Relaxed structures from a DFT study of an interstitial O2 molecule in amorphous InGaZnO4 (cooled at 270 K/ps)

They can include metastable forms and reference structures, such as a clean host or a free molecule. Learned potentials proposed many of the starting structures, and made any amorphous part.

A periodic cell (Ga24In24O98Zn24, charge -2), relaxed in HSE06:
170
Lattice="12.9558 0 0 0 12.9558 0 0 0 12.9558" pbc="T T T"
O 4.499 4.432 0.142
Ga 10.214 5.12 0.294
O 9.486 6.806 0.287
Zn 4.599 11.956 0.334
O 10.577 1.441 0.66
Zn 4.409 2.18 0.664
Zn 7.601 3.481 0.736
O 11.832 4.509 0.789
Ga 1.907 10.728 0.841
Ga 5.276 6.034 0.897
O 5.976 10.615 0.951
O 7.889 12.815 1.075
Zn 12.209 0.086 1.255
O 2.459 1.452 1.259
O 9.34 3.905 1.348
O 3.776 7.041 1.268
O 9.864 9.792 1.319
In 0.39 5.724 1.535
O 12.155 7.869 1.503
O 0.314 11.282 1.451
O 1.767 4.159 1.565
O 4.886 0.366 1.651
O 6.177 2.619 1.783
Zn 9.941 7.859 1.75
Ga 10.831 2.952 2.011
Zn 9.067 11.486 2.038
Ga 6.601 0.788 2.144
O 3.147 10.242 2.077
O 12.46 1.864 2.232
Ga 1.216 2.524 2.171
In 11.781 10.124 2.244
O 6.157 5.453 2.396
O 10.877 12.054 2.497
Zn 3.586 8.303 2.719
Ga 6.059 10.291 2.81
Zn 3.315 0.654 2.961
O 5.585 8.565 2.983
O 1.413 6.741 3.134
Ga 5.782 3.814 3.216
O 7.792 10.742 3.302
O 9.85 2.102 3.517
O 11.236 4.329 3.475
O 12.413 5.148 3.495
O 10.27 7.415 3.502
Zn 10.88 0.526 3.743
O 7.22 0.619 3.837
O 4.056 4.012 3.77
Zn 2.782 5.552 3.791
Zn 6.175 6.912 3.758
In 12.366 7.319 3.84
O 1.713 2.1 3.906
O 12.597 9.408 3.937
Ga 3.22 10.817 3.873
O 5.001 11.39 3.89
O 2.203 12.298 4.049
O 7.211 3.478 4.347
O 4.438 1.494 4.355
O 3.043 9.127 4.523
Ga 8.293 1.914 4.709
O 4.409 6.602 4.723
Ga 3.141 2.773 4.934
O 7.558 6.642 5.021
Ga 8.333 11.2 4.971
Zn 11.043 3.39 5.112
O 9.451 12.692 5.184
In 5.586 0.034 5.259
In 9.344 7.675 5.29
In 1.154 0.544 5.387
O 12.036 0.764 5.377
O 2.336 4.502 5.585
O 9.337 9.777 5.556
In 8.132 4.74 5.691
Ga 4.072 8.175 5.689
Zn 12.387 9.545 5.789
O 11.555 7.679 5.892
O 9.395 2.888 6.015
O 7.049 11.603 6.23
Zn 3.975 5.478 6.342
O 6.962 1.455 6.381
O 2.489 1.735 6.413
O 9.757 5.849 6.44
O 5.413 9.211 6.406
Ga 10.848 12.747 6.396
O 12.109 4.266 6.504
Ga 0.977 4.535 6.85
O 11.463 11.084 6.825
O 4.302 12.34 6.818
Ga 11.577 6.118 6.969
O 3.252 7.185 7.013
O 0.891 9.51 7.039
O 0.444 6.253 7.388
O 8.471 8.161 7.511
O 0.975 12.602 7.502
O 4.825 4.369 7.632
O 7.381 4.542 7.57
Ga 6.657 8.47 7.573
In 9.799 9.859 7.586
In 7.841 12.883 7.622
O 9.898 0.583 7.826
Zn 10.44 2.569 7.814
In 6.243 2.667 7.94
In 4.778 10.703 7.932
In 1.605 7.876 7.956
In 3.017 0.542 8.076
Zn 8.843 6.216 8.215
O 5.705 7.082 8.238
O 1.771 3.764 8.286
In 0.019 10.716 8.426
O 12.205 2.149 8.667
O 10.77 6.45 8.813
O 11.373 9.275 8.765
O 3.401 9.386 8.834
Ga 0.099 0.583 8.859
O 4.361 1.989 8.896
Ga 6.248 5.392 8.857
O 6.402 9.765 8.895
O 8.852 11.238 8.881
O 9.714 3.781 9.087
O 6.985 0.924 9.181
In 3.57 3.978 9.259
O 3.995 12.074 9.536
O 11.927 12.249 9.597
In 4.213 7.613 9.657
O 1.643 1.042 9.805
O 7.749 6.106 9.781
O 2.096 7.152 9.835
O 6.432 3.589 9.881
Ga 10.883 4.921 9.919
In 9.94 12.766 9.911
In 0.738 3.083 9.97
Ga 10.968 7.991 9.964
O 4.744 5.6 10.134
Zn 7.91 9.842 10.056
O 12.644 4.824 10.171
O 1.041 10.636 10.207
In 5.238 0.713 10.413
In 8.387 3.418 10.727
O 9.315 8.376 10.718
In 3.016 10.494 10.667
Ga 0.955 6.044 10.781
O 2.259 4.455 10.862
O 12.355 7.308 10.927
O 10.147 1.57 10.973
O 9.882 4.878 11.441
Zn 12.645 11.388 11.393
Zn 5.575 4.421 11.496
O 4.2 8.826 11.489
In 8.063 6.67 11.727
O 3.946 1.664 11.809
O 9.039 12.18 11.796
O 5.844 12.286 11.791
O 11.535 9.932 11.934
O 0.591 2.56 11.971
O 7.624 9.898 11.979
In 1.942 0.911 12.106
Zn 11.818 1.777 12.064
O 7.759 2.081 12.235
O 7.323 4.734 12.247
O 12.913 0.048 12.349
Zn 9.658 9.704 12.296
O 2.812 11.787 12.498
Ga 9.141 0.956 12.584
O 1.351 6.411 12.609
In 12.784 8.406 12.571
Ga 7.325 11.64 12.579
Zn 2.91 7.783 12.7
Zn 5.857 9.046 12.698
O 1.674 9.27 12.704
Zn 2.535 4.437 12.767
O 6.285 7.19 12.773
